Relaxed surfaces of AlGa5Ta2 (P-4m2)

Miller indices refer to the conventional cell with roughly a = 3.8 Å, c = 8.6 Å. A slab's termination, or an adsorbate's site, needn't be the most stable one. Unless it was free, the lattice is the bulk crystal's, which may come from another functional.

A (112) slab with C added as an adsorbate (4 Al, 1 C, 20 Ga and 8 Ta atoms), relaxed in RPBE with the first 16 atoms held:
33
Lattice="5.4562 0 0 0 10.3458 0 0 0 21.9083" pbc="T T F"
Ga 4.079 1.083 5.823
Ga 4.088 6.35 5.868
Ga 0.088 8.877 6.144
Ga 0.046 3.685 6.188
Ga 2.651 3.693 6.179
Al 2.69 8.874 6.197
Ta 1.361 1.067 6.386
Ta 1.36 6.24 6.393
Ga 2.758 2.254 8.522
Ga 5.449 2.252 8.53
Ta 4.08 4.867 8.468
Ga 2.745 7.419 8.521
Al 5.437 7.428 8.52
Ta 4.096 10.049 8.467
Ga 1.353 4.798 8.613
Ga 1.365 9.897 8.561
Ga 2.687 0.812 10.809
Ga 4.056 8.671 10.782
Ga 5.441 0.882 10.92
Ga 4.28 3.631 10.856
Ga 0.098 6.086 10.911
Al 2.783 6.072 10.914
Ta 1.323 8.648 10.915
Ta 1.576 3.404 10.981
Ta 3.427 2.295 12.99
Ta 4.144 7.3 13.031
Al 0.035 4.587 13.154
Ga 2.688 9.881 13.242
C 1.77 3.506 13.327
Ga 5.391 9.672 13.326
Ga 1.381 7.333 13.622
Ga 3.006 5.063 13.706
Ga 0.617 1.833 13.755

A (112) slab with C added as an adsorbate (4 Al, 1 C, 20 Ga and 8 Ta atoms), relaxed in RPBE with the first 16 atoms held:
33
Lattice="5.4562 0 0 0 10.3458 0 0 0 21.9083" pbc="T T F"
Ga 4.079 1.083 5.823
Ga 4.088 6.35 5.868
Ga 0.088 8.877 6.144
Ga 0.046 3.685 6.188
Ga 2.651 3.693 6.179
Al 2.69 8.874 6.197
Ta 1.361 1.067 6.386
Ta 1.36 6.24 6.393
Ga 2.758 2.254 8.522
Ga 5.449 2.252 8.53
Ta 4.08 4.867 8.468
Ga 2.745 7.419 8.521
Al 5.437 7.428 8.52
Ta 4.096 10.049 8.467
Ga 1.353 4.798 8.613
Ga 1.365 9.897 8.561
Ga 0.007 0.909 10.844
Ga 4.021 8.684 10.777
Ga 2.71 0.907 10.87
Ta 1.37 3.448 10.947
Ga 4.102 3.625 10.855
Ga 0.021 6.043 10.89
Al 2.686 6.079 10.945
Ta 1.293 8.637 10.961
Ta 4.094 2.079 13.017
Ta 4.294 7.276 13.107
Ga 2.823 4.506 13.203
Ga 2.797 9.842 13.231
Ga 5.405 9.911 13.152
Al 0.008 4.482 13.42
Ga 1.36 2.018 13.604
Ga 1.722 7.143 13.787
C 0.011 6.253 14.3

A (112) slab with C added as an adsorbate (4 Al, 1 C, 20 Ga and 8 Ta atoms), relaxed in RPBE with the first 16 atoms held:
33
Lattice="5.4562 0 0 0 10.3458 0 0 0 21.9083" pbc="T T F"
Ga 4.079 1.083 5.823
Ga 4.088 6.35 5.868
Ga 0.088 8.877 6.144
Ga 0.046 3.685 6.188
Ga 2.651 3.693 6.179
Al 2.69 8.874 6.197
Ta 1.361 1.067 6.386
Ta 1.36 6.24 6.393
Ga 2.758 2.254 8.522
Ga 5.449 2.252 8.53
Ta 4.08 4.867 8.468
Ga 2.745 7.419 8.521
Al 5.437 7.428 8.52
Ta 4.096 10.049 8.467
Ga 1.353 4.798 8.613
Ga 1.365 9.897 8.561
Al 2.735 6.094 10.813
Ga 4.089 8.748 10.829
Ga 0.067 0.884 10.908
Ga 2.701 0.895 10.893
Ga 4.145 3.605 10.896
Ga 0.03 6.077 10.893
Ta 1.356 8.616 10.89
Ta 1.409 3.467 10.965
Ta 4.074 7.246 13.002
Ta 4.223 2.092 13.127
Ga 2.773 4.783 13.123
Ga 2.745 9.763 13.299
Ga 5.407 9.781 13.276
Al 0.007 4.75 13.414
Ga 1.334 7.273 13.55
Ga 1.662 2.126 13.926
C 5.392 3.007 14.395

A (112) slab (4 Al, 20 Ga and 8 Ta atoms), relaxed in RPBE with the first 16 atoms held:
32
Lattice="5.4562 0 0 0 10.3458 0 0 0 21.9083" pbc="T T F"
Ga 4.079 1.083 5.823
Ga 4.088 6.35 5.868
Ga 0.088 8.877 6.144
Ga 0.046 3.685 6.188
Ga 2.651 3.693 6.179
Al 2.69 8.874 6.197
Ta 1.361 1.067 6.386
Ta 1.36 6.24 6.393
Ga 2.758 2.254 8.522
Ga 5.449 2.252 8.53
Ta 4.08 4.867 8.468
Ga 2.745 7.419 8.521
Al 5.437 7.428 8.52
Ta 4.096 10.049 8.467
Ga 1.353 4.798 8.613
Ga 1.365 9.897 8.561
Ga 4.098 3.602 10.846
Ga 4.089 8.701 10.796
Ga 0.045 0.895 10.886
Ga 2.738 0.906 10.866
Ta 1.375 3.451 10.944
Ga 0.02 6.083 10.884
Al 2.709 6.072 10.891
Ta 1.362 8.633 10.935
Ta 4.102 2.085 13.018
Ta 4.097 7.263 13.019
Al 5.428 4.633 13.214
Ga 2.774 9.831 13.203
Ga 5.385 9.798 13.234
Ga 2.825 4.622 13.268
Ga 1.372 7.164 13.546
Ga 1.361 2.078 13.6
